Relaxed structures from a DFT study of an O vacancy near the interface of amorphous Al2O3 on amorphous InGa3Zn2O8

They can include metastable forms and reference structures, such as a clean host or a free molecule. Learned potentials proposed many of the starting structures, and made any amorphous part.

A periodic cell (Al52Ga30In10O157Zn20, charge +2), relaxed in r2SCAN:
269
Lattice="11 0 0 0 11 0 0 0 25.3497" pbc="T T T"
Ga 8.377 3.918 0.223
O 7.88 9.406 0.215
O 0.295 9.926 0.283
In 2.527 3.913 0.436
Zn 7.559 0.358 0.714
Zn 3.633 0.683 0.673
O 5.612 7.2 0.693
Ga 9.594 9.117 0.923
Ga 5.553 5.245 0.96
Ga 3.452 7.347 0.998
O 5.804 3.212 1.203
O 3.695 5.476 1.163
O 8.96 5.475 1.156
In 10.994 6.209 1.25
O 1.528 7.742 1.201
O 8.986 2.835 1.612
O 3.002 2.291 1.665
Zn 10.924 2.888 1.675
O 3.3 10.112 1.721
O 0.377 1.011 1.762
Zn 1.45 9.711 1.9
O 8.977 10.576 2.141
O 6.261 0.367 2.185
O 0.798 4.468 2.308
O 9.856 7.817 2.315
Ga 6.022 2.114 2.618
Zn 8.299 6.422 2.747
O 6.004 5.513 2.803
O 3.94 7.819 2.776
Ga 10.291 0.404 3.138
O 7.249 8.006 3.093
Zn 8.67 3.708 3.256
Ga 5.622 7.284 3.348
Ga 2.798 2.004 3.44
Ga 3.856 9.866 3.439
In 7.273 10.018 3.46
O 0.358 9.841 3.587
O 7.263 2.489 3.935
O 4.618 2.557 3.852
Zn 4.736 4.594 3.885
O 0.89 6.706 3.863
Ga 10.677 8.087 3.958
O 2.867 0.342 4.136
Ga 1.229 4.8 4.069
Zn 2.744 7.125 4.249
O 9.985 1.846 4.292
O 8.703 5.261 4.306
O 5.407 9.751 4.411
O 1.729 2.933 4.574
O 3.067 5.215 4.669
O 2.918 8.883 5.004
O 8.596 10.685 4.963
Zn 1.584 10.323 5.09
Ga 8.272 1.534 5.189
O 5.176 7.192 5.173
Ga 5.417 2.461 5.556
O 5.841 4.262 5.638
O 10.042 8.036 5.658
O 0.474 4.677 5.816
Zn 10.661 2.892 5.858
Ga 4.564 8.8 5.948
O 6.596 1.164 6.088
In 7.762 4.981 6.181
Zn 4.743 5.857 6.429
O 8.708 2.865 6.505
In 2.399 3.856 6.505
Zn 10.693 6.311 6.562
O 3.968 2.376 6.725
In 9.081 9.586 6.709
O 0.585 10.303 6.693
O 4.447 10.397 6.977
O 7.053 9.175 7.231
Ga 6.225 10.797 7.28
O 0.908 2.433 7.458
O 9.124 5.755 7.481
O 1.28 7.01 7.464
Zn 1.627 0.622 7.583
O 3.586 5.048 7.749
O 6.267 5.97 7.691
Ga 0.82 8.717 7.725
O 4.169 7.971 7.753
O 8.89 0.275 8.104
Ga 4.388 1.856 8.434
In 7.985 2.186 8.463
O 10.094 8.852 8.482
Ga 3.802 9.696 8.649
O 6.074 1.096 8.664
Zn 2.798 6.641 8.714
In 6.126 7.798 8.755
O 3.071 0.688 8.887
Ga 5.392 4.785 8.942
O 1.996 9.414 8.911
O 7.076 3.945 9.128
Ga 0.32 2.672 9.222
Zn 8.727 5.059 9.201
O 4.457 3.236 9.63
O 9.607 3.199 9.573
O 5.369 9.604 9.653
Ga 9.546 10.92 9.819
O 0.161 0.909 9.941
O 1.53 3.928 9.864
Ga 9.453 7.915 9.907
O 4.728 6.191 10.002
O 7.698 7.472 10.039
Zn 1.774 10.914 10.274
O 9.877 6.202 10.44
Zn 6.24 0.144 10.473
O 8.139 0.949 10.603
O 1.919 6.831 10.607
Ga 3.05 3.341 10.78
O 9.802 9.467 11.022
In 0.573 5.328 11.191
O 2.818 9.75 11.334
O 2.447 1.765 11.537
In 9.03 2.56 11.678
Zn 7.871 6.316 11.673
Ga 4.415 6.182 11.819
Ga 2.079 8.198 11.84
O 5.271 0.768 12.013
O 10.964 3.43 12.145
O 3.648 4.443 12.17
O 8.175 4.472 12.154
Zn 3.513 0.166 12.42
O 6.063 6.821 12.376
Ga 0.955 1.62 12.692
O 3.454 7.419 12.861
Ga 9.832 9.122 12.875
O 10.163 1.109 12.987
O 8.444 7.889 12.99
O 0.558 8.324 13.045
O 0.542 5.665 13.308
Ga 6.663 8.236 13.387
O 1.813 0.108 13.468
Ga 6.236 1.13 13.498
O 7.66 2.3 13.561
Zn 3.556 3.25 13.698
Al 8.038 4.069 13.842
O 6.784 10.183 13.79
Al 0.224 4.061 13.912
O 1.534 2.806 14.011
Al 0.6 7.07 14.332
O 4.998 2.066 14.535
O 9.604 3.842 14.606
Al 3.718 7.529 14.633
O 9.655 9.983 14.555
O 7.498 5.557 14.695
Ga 9.713 0.911 14.779
O 4.179 5.782 14.998
O 5.745 7.673 14.96
O 3.423 9.342 15.004
Al 2.059 10.552 15.083
O 2.074 6.928 15.244
O 10.232 7.324 15.439
Al 7.401 10.048 15.438
Al 5.866 5.817 15.477
O 3.209 3.568 15.679
O 0.816 4.366 15.796
Al 2.58 5.268 15.836
Al 8.585 6.615 15.834
O 8.241 0.49 15.947
Al 1.582 2.589 15.876
O 2.407 1.016 16.015
O 10.735 1.938 15.999
O 0.783 9.726 16.031
Al 4.768 2.853 16.127
O 8.131 8.486 16.051
Al 10.099 9.018 16.094
Al 9.931 3.636 16.418
O 5.902 4.196 16.377
O 5.918 9.861 16.409
Al 4.219 9.535 16.58
O 9.063 5.222 16.869
Al 6.301 8.15 16.909
O 8.198 2.914 16.983
O 6.879 6.43 16.992
O 4.388 7.84 17.143
Al 7.407 4.462 17.326
Al 8.075 1.274 17.545
O 4.52 1.97 17.59
O 2.714 5.455 17.586
O 3.08 10.277 17.589
O 1.718 2.667 17.784
Al 1.354 9.715 17.751
Al 2.864 1.1 17.897
O 10.306 9.168 18.034
O 10.459 3.536 18.196
Al 3.088 7.106 18.166
O 1.587 8.046 18.2
O 6.682 0.6 18.354
Al 1.395 4.435 18.381
O 1.075 0.284 18.549
O 9.519 0.873 18.486
Al 0.082 1.871 18.516
O 0.273 5.793 18.53
O 6.928 8.517 18.522
Al 9.623 5.116 18.931
Al 10.943 7.487 18.932
O 7.629 4.896 19.034
Al 7.43 6.869 19.035
O 9.169 6.938 19.029
Al 5.311 1.589 19.19
Al 9.605 10.302 19.335
Al 6.504 10.069 19.47
O 3.572 1.014 19.627
O 4.831 9.406 19.664
O 3.605 6.854 19.803
O 6.136 2.953 20.101
O 2.021 4.321 20.09
O 6.081 6.475 20.112
O 0.623 1.956 20.228
O 8.126 10.121 20.221
Al 1.127 0.21 20.473
O 5.85 0.508 20.634
Al 6.245 4.732 20.554
O 0.356 7.545 20.647
O 2.251 9.814 20.572
O 9.916 4.775 20.652
Al 5.034 7.891 20.661
O 10.602 10.349 20.746
Al 3.925 10.555 20.676
Al 3.08 5.561 20.862
Al 1.426 3.086 21.256
O 4.495 4.619 21.38
Al 6.712 1.861 21.492
Al 0.177 5.886 21.549
Al 1.872 8.22 21.546
O 6.413 8.672 21.541
O 3.72 8.26 21.9
Al 7.768 9.637 21.903
O 8.392 2.39 21.966
O 7.317 4.918 22.024
O 1.93 6.307 21.957
Al 9.012 4.265 22.14
O 1.131 0.462 22.263
O 2.798 2.495 22.254
O 0.507 4.03 22.391
O 4.041 10.993 22.479
Al 10.762 10.227 22.592
Al 4.245 3.426 22.674
O 9.888 6.086 22.75
O 9.243 9.099 22.718
O 7.238 0.153 22.848
O 5.745 2.506 22.838
O 0.951 8.882 23.036
Al 2.6 0.868 23.053
Al 6.686 5.795 23.446
O 5.114 6.423 23.366
Al 8.578 1.42 23.471
Al 4.31 7.933 23.502
Al 5.501 10.841 23.523
Al 9.349 7.513 23.555
O 10.071 0.518 23.871
O 9.35 3.805 23.941
O 7.678 7.15 24.036
Al 0.115 4 24.079
O 5.492 9.171 24.122
O 4.126 3.516 24.429
O 2.977 8.033 24.644
O 2.182 0.573 24.701
Al 5.786 2.634 24.77
O 6.709 4.607 24.823
Al 1.151 8.418 24.787
O 5.211 0.896 24.902
O 7.614 1.959 24.869
O 0.992 5.201 25
O 10.368 7.731 24.989
O 0.589 2.624 25.081
Al 6.672 8.226 25.069
Al 0.476 0.779 25.237

A periodic cell (Al52Ga30In10O157Zn20, charge +1, net moment 1 μB), relaxed in r2SCAN:
269
Lattice="11 0 0 0 11 0 0 0 25.3497" pbc="T T T"
Ga 8.366 3.913 0.234
O 7.871 9.393 0.221
O 0.286 9.912 0.283
In 2.508 3.903 0.448
Zn 7.574 0.352 0.722
Zn 3.609 0.676 0.677
O 5.593 7.19 0.701
Ga 9.585 9.1 0.931
Ga 5.537 5.236 0.97
Ga 3.436 7.34 1.006
O 5.78 3.199 1.211
O 3.679 5.468 1.168
O 8.947 5.47 1.161
O 1.514 7.731 1.202
In 10.981 6.193 1.252
O 8.968 2.827 1.622
O 2.987 2.283 1.677
Zn 10.91 2.872 1.697
O 3.285 10.105 1.726
O 0.356 0.992 1.769
Zn 1.434 9.708 1.912
O 8.977 10.565 2.138
O 6.259 0.355 2.169
O 0.79 4.46 2.315
O 9.854 7.803 2.324
Ga 6.016 2.095 2.621
O 5.995 5.51 2.806
Zn 8.292 6.407 2.765
O 3.926 7.817 2.781
O 7.24 8.001 3.083
Ga 10.281 0.384 3.165
Zn 8.665 3.675 3.286
Ga 5.611 7.284 3.349
Ga 2.8 1.995 3.455
Ga 3.835 9.859 3.45
In 7.266 10.015 3.459
O 0.362 9.832 3.609
O 7.256 2.446 3.948
O 4.624 2.531 3.867
Zn 4.746 4.569 3.892
O 0.914 6.709 3.871
Ga 10.686 8.076 3.963
O 2.835 0.33 4.137
Ga 1.248 4.802 4.075
O 9.989 1.852 4.294
O 8.695 5.243 4.31
Zn 2.763 7.131 4.292
O 5.401 9.766 4.399
O 1.739 2.941 4.577
O 3.086 5.214 4.668
O 8.624 10.675 4.932
O 2.931 8.895 5.031
Zn 1.584 10.325 5.149
Ga 8.286 1.517 5.217
O 5.166 7.216 5.174
Ga 5.456 2.444 5.569
O 5.863 4.256 5.62
O 10.01 7.995 5.641
O 0.495 4.689 5.82
Zn 10.666 2.907 5.875
Ga 4.594 8.838 5.972
O 6.63 1.152 6.136
In 7.767 4.987 6.203
Zn 4.755 5.85 6.4
O 8.723 2.872 6.503
In 2.413 3.831 6.522
Zn 10.714 6.314 6.571
O 4.019 2.408 6.745
In 9.084 9.556 6.687
O 0.535 10.265 6.715
O 4.499 10.428 6.996
O 7.053 9.149 7.222
Ga 6.276 10.799 7.381
O 0.922 2.453 7.452
O 9.139 5.769 7.482
O 1.269 7.025 7.516
O 3.6 5.066 7.732
O 6.265 5.995 7.66
Zn 1.464 0.581 7.764
O 4.167 8.022 7.776
Ga 0.811 8.724 7.81
O 8.831 0.244 8.044
Ga 4.404 1.883 8.46
In 7.992 2.179 8.47
O 10.061 8.87 8.526
O 6.084 1.127 8.722
Zn 2.844 6.674 8.704
Ga 3.815 9.76 8.67
In 6.124 7.809 8.771
O 3.095 0.709 8.897
Ga 5.391 4.802 8.918
O 1.995 9.482 8.944
O 7.076 3.964 9.069
Ga 0.337 2.719 9.226
Zn 8.745 5.05 9.193
O 9.606 3.188 9.527
O 0.216 0.847 9.701
O 4.455 3.273 9.657
O 5.418 9.665 9.654
Ga 9.575 10.864 9.74
O 1.576 3.95 9.85
Ga 9.405 7.887 9.938
O 4.737 6.25 9.95
O 7.675 7.353 10.05
Zn 1.861 0.022 10.375
O 9.907 6.182 10.428
O 8.197 0.927 10.541
Zn 6.272 0.19 10.592
O 1.969 6.91 10.617
Ga 3.06 3.344 10.837
O 9.742 9.44 11.018
In 0.652 5.397 11.173
O 2.911 9.8 11.37
O 2.43 1.752 11.52
In 9.075 2.491 11.669
Zn 7.929 6.125 11.675
Ga 4.422 6.227 11.761
Ga 2.122 8.267 11.873
O 10.904 3.544 11.981
O 5.364 0.962 12.12
O 3.571 4.561 12.146
O 8.098 4.291 12.217
O 6.098 6.605 12.417
Zn 3.69 0.166 12.5
Ga 1.109 1.579 12.825
O 10.347 1.079 12.856
O 3.501 7.448 12.868
Ga 9.776 9.055 12.853
O 8.576 7.629 12.973
O 0.581 8.338 13.044
O 0.541 5.657 13.364
Ga 6.764 8.001 13.39
O 2.007 0.115 13.529
O 6.846 9.8 13.616
Ga 6.197 1.511 13.7
O 8.062 1.976 13.673
Al 10.981 4.043 13.681
Zn 4.179 3.925 13.875
Al 7.77 3.93 13.921
O 5.997 3.389 14.025
O 1.267 2.901 14.085
Al 0.562 7.097 14.336
O 9.636 10.01 14.451
Ga 9.514 1.001 14.596
O 9.511 3.931 14.625
Al 3.734 7.506 14.638
O 7.471 5.521 14.848
O 4.139 5.71 14.964
O 5.717 7.579 15.01
O 3.386 9.271 15.056
Al 2.061 10.516 15.139
O 2.051 6.902 15.254
Al 7.294 10.046 15.273
Al 5.842 5.822 15.546
O 10.222 7.338 15.477
O 3.162 3.54 15.605
Al 1.47 2.542 15.85
Al 2.391 5.225 15.753
Al 8.6 6.582 15.885
O 8.214 0.365 15.965
O 10.607 1.926 15.967
O 8.115 8.511 16.006
Al 10.008 9.079 16.025
O 0.735 9.702 16.021
O 2.351 0.999 16.052
O 0.813 4.358 16.174
Al 9.865 3.601 16.409
O 5.872 9.841 16.351
Al 4.198 9.473 16.613
O 5.695 4.472 16.787
O 8.075 2.906 16.936
Al 6.38 8.192 16.875
O 9.068 5.19 16.953
Al 4.144 3.749 17.063
O 6.998 6.509 17.096
O 4.4 7.779 17.165
Al 7.383 4.472 17.393
Al 7.968 1.238 17.482
O 2.938 5.228 17.538
O 3.041 10.242 17.591
Al 1.295 9.647 17.743
O 4.317 2.24 17.84
O 1.642 2.576 17.799
Al 2.781 1.065 17.93
O 1.602 7.957 18.143
O 10.316 9.14 18.061
O 10.383 3.48 18.237
Al 1.21 4.326 18.246
Al 3.115 7.031 18.151
O 6.538 0.635 18.327
O 9.411 0.837 18.481
Al 10.986 1.801 18.526
O 0.269 5.774 18.524
O 6.934 8.591 18.514
O 1.013 0.222 18.557
Al 9.587 5.106 18.938
Al 10.926 7.465 18.915
Al 7.418 6.909 18.986
O 9.16 6.933 19.049
O 7.634 4.869 19.097
Al 5.228 1.605 19.271
Al 9.55 10.267 19.338
Al 6.462 10.12 19.445
O 3.507 0.907 19.671
O 4.831 9.376 19.705
O 3.587 6.793 19.79
O 1.97 4.269 20.008
O 6.105 2.964 20.138
O 6.08 6.484 20.08
O 0.567 1.903 20.232
O 8.068 10.116 20.241
Al 1.089 0.161 20.467
Al 6.264 4.746 20.55
O 0.337 7.518 20.633
O 2.187 9.733 20.561
O 5.845 0.521 20.66
O 9.902 4.764 20.658
Al 5.038 7.858 20.686
Al 3.85 10.457 20.708
Al 3.026 5.494 20.815
O 10.548 10.329 20.756
Al 1.389 3.06 21.215
O 4.464 4.612 21.367
Al 6.696 1.873 21.506
Al 0.148 5.868 21.533
Al 1.837 8.168 21.546
O 6.384 8.607 21.633
O 1.904 6.257 21.931
O 3.693 8.237 21.896
Al 7.728 9.61 21.917
O 8.375 2.382 21.987
O 7.305 4.919 22.039
O 2.774 2.483 22.23
Al 9.001 4.258 22.153
O 1.125 0.409 22.256
O 0.484 3.99 22.383
O 4.009 10.956 22.488
Al 10.737 10.197 22.593
Al 4.217 3.425 22.669
O 9.214 9.079 22.726
O 9.878 6.076 22.753
O 7.217 0.128 22.875
O 5.722 2.509 22.85
Al 2.579 0.861 23.047
O 0.919 8.838 23.036
O 5.093 6.406 23.375
Al 8.553 1.387 23.477
Al 6.667 5.787 23.461
Al 4.296 7.921 23.503
Al 5.476 10.825 23.532
Al 9.33 7.497 23.564
O 10.056 0.5 23.872
O 9.336 3.813 23.954
Al 0.104 3.982 24.077
O 7.664 7.132 24.06
O 5.461 9.162 24.152
O 4.094 3.507 24.427
O 2.959 8.016 24.642
O 2.162 0.577 24.697
Al 5.762 2.627 24.774
O 6.69 4.594 24.834
Al 1.135 8.399 24.792
O 5.177 0.894 24.896
O 7.598 1.947 24.874
O 0.98 5.187 24.997
O 10.35 7.717 24.997
O 0.562 2.612 25.094
Al 6.655 8.218 25.082
Al 0.457 0.766 25.245

A periodic cell (Al52Ga30In10O157Zn20, charge +2), relaxed in r2SCAN:
269
Lattice="11 0 0 0 11 0 0 0 25.3497" pbc="T T T"
Ga 8.37 3.917 0.226
O 7.875 9.405 0.212
O 0.29 9.919 0.28
In 2.513 3.909 0.446
Zn 7.57 0.36 0.716
Zn 3.617 0.68 0.674
O 5.591 7.194 0.667
Ga 9.588 9.111 0.923
Ga 5.542 5.243 0.962
Ga 3.447 7.344 0.995
O 5.789 3.212 1.204
O 3.685 5.472 1.168
O 8.951 5.476 1.152
In 10.987 6.202 1.246
O 1.524 7.736 1.196
O 8.975 2.836 1.619
O 2.994 2.286 1.671
Zn 10.914 2.879 1.689
O 3.286 10.113 1.725
O 0.367 1.001 1.766
Zn 1.437 9.705 1.908
O 8.976 10.574 2.135
O 6.256 0.365 2.17
O 0.797 4.465 2.304
O 9.853 7.813 2.315
Ga 6.014 2.107 2.614
Zn 8.292 6.425 2.745
O 6 5.52 2.797
O 3.934 7.82 2.772
Ga 10.287 0.39 3.15
O 7.236 8.012 3.067
Zn 8.654 3.71 3.262
Ga 2.794 1.996 3.446
Ga 5.615 7.289 3.353
Ga 3.837 9.87 3.446
In 7.263 10.021 3.451
O 0.356 9.834 3.602
O 4.617 2.546 3.854
O 7.257 2.474 3.933
Zn 4.733 4.584 3.868
O 0.895 6.71 3.86
Ga 10.673 8.081 3.96
O 2.838 0.336 4.144
Ga 1.236 4.806 4.065
O 9.992 1.843 4.294
O 8.698 5.267 4.302
Zn 2.747 7.132 4.25
O 5.398 9.761 4.402
O 1.73 2.943 4.57
O 3.076 5.221 4.661
O 8.598 10.68 4.941
O 2.915 8.887 5.013
Zn 1.574 10.321 5.134
Ga 8.283 1.531 5.189
O 5.176 7.21 5.176
Ga 5.443 2.468 5.552
O 5.855 4.273 5.61
O 10.011 8.007 5.649
O 0.483 4.69 5.811
Zn 10.665 2.907 5.856
Ga 4.568 8.819 5.954
O 6.618 1.173 6.104
In 7.763 5 6.184
Zn 4.745 5.846 6.399
O 8.714 2.883 6.488
In 2.408 3.84 6.5
Zn 10.692 6.307 6.561
O 4.008 2.41 6.731
In 9.074 9.571 6.689
O 0.52 10.267 6.705
O 4.469 10.414 6.975
O 7.045 9.168 7.235
Ga 6.244 10.807 7.3
O 0.919 2.462 7.451
O 9.122 5.77 7.492
O 1.24 7.011 7.526
Zn 1.468 0.592 7.714
O 3.591 5.056 7.734
O 6.255 5.98 7.671
O 4.149 8.003 7.759
Ga 0.782 8.714 7.79
O 8.841 0.268 8.054
Ga 4.378 1.879 8.444
In 7.983 2.195 8.437
O 10.039 8.869 8.533
Ga 3.788 9.739 8.641
O 6.068 1.115 8.675
Zn 2.818 6.659 8.694
In 6.106 7.801 8.758
O 3.075 0.697 8.877
Ga 5.37 4.791 8.92
O 1.974 9.465 8.921
O 7.057 3.95 9.098
Ga 0.335 2.725 9.216
Zn 8.691 5.078 9.203
O 9.601 3.203 9.528
O 0.192 0.871 9.727
O 4.443 3.255 9.657
O 5.361 9.622 9.665
Ga 9.562 10.879 9.745
O 1.565 3.941 9.897
Ga 9.375 7.896 9.947
O 4.71 6.233 9.957
O 7.646 7.365 10.057
Zn 1.816 10.997 10.324
Zn 6.274 0.146 10.456
O 9.829 6.188 10.507
O 8.167 0.925 10.567
O 1.921 6.883 10.614
Ga 3.071 3.352 10.863
O 9.74 9.456 11.023
In 0.596 5.385 11.178
O 2.845 9.778 11.337
O 2.459 1.738 11.526
In 9.094 2.521 11.63
Zn 7.866 6.16 11.742
Ga 4.417 6.24 11.767
Ga 2.075 8.245 11.85
O 5.345 0.834 12.044
O 10.871 3.549 12.022
O 3.67 4.528 12.184
O 7.998 4.274 12.251
Zn 3.633 0.136 12.43
O 6.066 6.788 12.391
O 10.384 1.018 12.845
Ga 1.129 1.549 12.817
O 3.459 7.452 12.853
Ga 9.803 9.131 12.865
O 8.462 7.826 13.01
O 0.551 8.34 13.05
Ga 6.439 1.257 13.396
O 0.514 5.654 13.37
Ga 6.681 8.207 13.385
O 2.032 0.095 13.543
O 8.147 1.888 13.614
Al 10.993 4.032 13.732
O 6.752 10.136 13.76
Zn 4.284 3.838 13.901
Al 7.734 3.834 13.951
O 1.285 2.872 14.069
O 6.005 3.002 14.068
Al 0.561 7.092 14.337
O 9.618 10.023 14.51
Ga 9.594 0.987 14.618
O 9.482 3.868 14.623
Al 3.726 7.512 14.612
O 7.412 5.451 14.838
O 4.179 5.722 14.935
O 5.732 7.659 14.975
O 3.424 9.271 15.063
O 2.062 6.9 15.24
Al 2.097 10.513 15.159
Al 7.362 10.072 15.407
O 10.204 7.333 15.456
O 3.188 3.548 15.593
Al 5.839 5.897 15.589
Al 2.402 5.219 15.728
Al 1.496 2.546 15.838
Al 8.584 6.565 15.86
O 8.203 0.461 15.979
O 2.383 1.008 16.048
O 10.639 1.92 15.979
O 8.129 8.537 16.047
O 0.765 9.688 16.019
O 0.805 4.358 16.082
Al 10.047 9.058 16.061
Al 9.873 3.602 16.413
O 5.896 9.858 16.419
Al 4.221 9.454 16.632
O 5.689 4.495 16.79
O 9.071 5.198 16.93
Al 6.407 8.216 16.946
O 8.085 2.928 16.96
Al 4.151 3.749 17.068
O 7.001 6.527 17.056
O 4.438 7.756 17.168
Al 7.382 4.487 17.39
Al 7.977 1.272 17.531
O 2.932 5.225 17.523
O 3.054 10.242 17.577
O 4.342 2.237 17.834
O 1.669 2.603 17.781
Al 1.32 9.651 17.751
Al 2.801 1.07 17.928
O 1.623 7.958 18.137
O 10.335 9.146 18.052
O 10.409 3.492 18.223
Al 3.129 7.021 18.151
Al 1.241 4.332 18.28
O 6.56 0.634 18.358
O 1.037 0.237 18.54
O 9.439 0.85 18.48
Al 0.01 1.81 18.514
O 0.288 5.778 18.494
O 6.968 8.575 18.571
Al 9.608 5.112 18.931
Al 10.951 7.464 18.916
Al 7.448 6.896 19.042
O 9.188 6.936 19.045
O 7.645 4.9 19.087
Al 5.241 1.602 19.278
Al 9.572 10.283 19.34
Al 6.472 10.11 19.507
O 3.513 0.914 19.666
O 4.819 9.379 19.672
O 3.601 6.786 19.786
O 1.982 4.281 20.018
O 6.129 2.959 20.137
O 6.086 6.48 20.101
O 0.589 1.915 20.216
O 8.1 10.169 20.251
Al 1.112 0.174 20.461
O 2.197 9.74 20.547
Al 6.257 4.739 20.568
O 9.921 4.769 20.648
O 0.36 7.511 20.629
O 5.834 0.516 20.676
Al 5.041 7.868 20.673
O 10.579 10.328 20.745
Al 3.862 10.46 20.707
Al 3.043 5.502 20.832
Al 1.4 3.062 21.223
O 4.475 4.601 21.363
Al 6.713 1.863 21.516
Al 0.167 5.866 21.543
Al 1.848 8.18 21.546
O 6.404 8.673 21.554
O 1.923 6.268 21.944
O 3.707 8.258 21.883
Al 7.755 9.643 21.921
O 8.391 2.391 21.978
O 7.32 4.921 22.035
Al 9.014 4.261 22.145
O 1.135 0.426 22.247
O 2.783 2.488 22.233
O 0.495 4.002 22.381
O 4.012 10.961 22.487
Al 10.753 10.211 22.589
Al 4.227 3.422 22.673
O 9.885 6.078 22.747
O 9.232 9.091 22.722
O 5.733 2.51 22.849
O 7.23 0.156 22.869
Al 2.587 0.867 23.049
O 0.933 8.852 23.031
O 5.111 6.425 23.321
Al 8.578 1.419 23.482
Al 6.679 5.795 23.453
Al 4.303 7.93 23.494
Al 5.484 10.84 23.524
Al 9.343 7.504 23.557
O 10.071 0.513 23.867
O 9.346 3.803 23.946
O 7.671 7.147 24.041
Al 0.113 3.988 24.077
O 5.482 9.169 24.119
O 4.104 3.515 24.427
O 2.969 8.022 24.633
O 2.169 0.576 24.695
Al 5.77 2.634 24.773
O 6.697 4.606 24.825
Al 1.143 8.408 24.788
O 5.189 0.899 24.897
O 7.607 1.961 24.875
O 0.986 5.196 24.992
O 10.36 7.724 24.991
O 0.576 2.618 25.09
Al 6.664 8.228 25.069
Al 0.467 0.773 25.244
